Relaxed point defects in Cu2ZnSiSe4 (P-42m)

Each is one defect in a periodic cell, named by the atoms that it adds and removes. Nearby atoms may have rearranged, and its site needn't be the most stable one. Unless it was free, the lattice is the bulk crystal's, which may come from another functional.

One interstitial H atom (Cu12HSe24Si6Zn6, charge +1), relaxed in r2SCAN:
49
Lattice="-5.5004 -5.5004 5.5814 -5.5004 5.5004 5.5814 -5.5004 0 -11.1629" pbc="T T T"
Se -6.942 1.458 -6.955
Si -8.187 -2.603 -5.682
Si -8.277 2.774 -5.58
Zn -5.494 0.082 -5.545
Se -9.702 -3.883 -4.337
Se -6.937 -1.372 -4.184
Se -9.571 1.454 -4.189
Cu -5.494 -2.7 -2.809
Cu -8.249 0.043 -2.768
Cu -2.752 0.03 -2.774
Cu -11.014 2.756 -2.822
Cu -11.034 -2.693 -2.731
Se -6.914 -3.996 -1.372
Se -15.056 -1.399 -1.408
Se -9.571 -1.386 -1.375
Se -4.077 -1.393 -1.384
Se -12.438 1.461 -1.401
Se -6.94 1.467 -1.366
Se -9.637 4.036 -1.316
Si -8.274 -2.704 0.036
Zn -5.499 0.03 0.003
Zn -10.972 0.075 -0.001
Si -8.256 2.754 0.053
Se -9.579 -4.019 1.429
Se -12.414 -1.394 1.357
Se -6.935 -1.39 1.395
Se -1.452 -1.405 1.402
Se -9.572 1.443 1.439
Se -4.081 1.475 1.39
Se -6.944 4.115 1.4
H -14.102 0.747 1.909
Cu -11.032 -2.699 2.819
Cu -5.507 -2.73 2.768
Cu -8.236 0.014 2.818
Cu -2.747 0.063 2.771
Cu -5.513 2.785 2.785
Cu -13.433 -0.319 3.161
Se -4.088 -1.363 4.147
Se -6.928 -4.027 4.188
Se -9.568 -1.396 4.204
Se -6.931 1.472 4.193
Zn -5.583 5.429 5.503
Si -8.261 -2.721 5.587
Zn -10.994 0.025 5.592
Zn -5.512 0.045 5.575
Si -8.266 2.775 5.578
Se -6.921 -1.4 6.966
Se -9.574 1.459 6.974
Cu -8.24 0.027 8.345

One interstitial H atom (Cu12HSe24Si6Zn6, charge -1), relaxed in r2SCAN:
49
Lattice="-5.5004 -5.5004 5.5814 -5.5004 5.5004 5.5814 -5.5004 0 -11.1629" pbc="T T T"
Se -6.973 1.439 -7.007
Se -9.607 4.062 -6.994
Se -9.45 -1.58 -6.854
Zn -5.52 0.031 -5.62
Si -8.276 2.744 -5.604
Si -7.902 -3.136 -5.259
Se -9.608 1.432 -4.244
Se -9.737 -4.156 -4.15
Se -6.88 -1.294 -4.143
Cu -11.009 2.753 -2.853
Cu -11.055 -2.724 -2.801
Cu -5.491 -2.699 -2.809
Cu -2.77 -0.009 -2.826
Cu -8.283 0.06 -2.802
Cu -5.524 2.744 -2.83
Se -12.412 1.344 -1.564
Se -6.954 -4.077 -1.442
Se -9.563 -1.437 -1.418
Se -4.058 -1.442 -1.388
Se -6.941 1.438 -1.388
Se -9.603 4.032 -1.378
Zn -11.038 0.002 -0.089
Si -8.242 -2.752 -0.032
Zn -5.509 -0.014 -0.01
Zn -0.071 -0.016 -0.043
Si -8.28 2.729 0.007
H -12.523 1.51 1.187
Se -9.574 -4.058 1.349
Se -6.919 -1.455 1.382
Se -12.462 -1.429 1.359
Se -9.594 1.407 1.378
Se -4.076 1.401 1.386
Se -6.948 4.06 1.374
Cu -5.432 -2.707 2.849
Cu -13.842 -0.041 2.781
Cu -8.254 -0.022 2.764
Cu -5.526 2.717 2.767
Cu -2.827 -0.09 2.852
Se -6.963 -4.064 4.139
Se -9.594 -1.446 4.169
Se -6.932 1.391 4.184
Zn -5.418 -0.112 5.473
Zn -11.037 -0.007 5.535
Si -8.273 -2.776 5.56
Si -8.255 2.716 5.571
Se -6.963 -1.434 6.909
Se -9.627 1.424 6.933
Se -6.975 4.065 6.949
Cu -8.319 -0.051 8.278
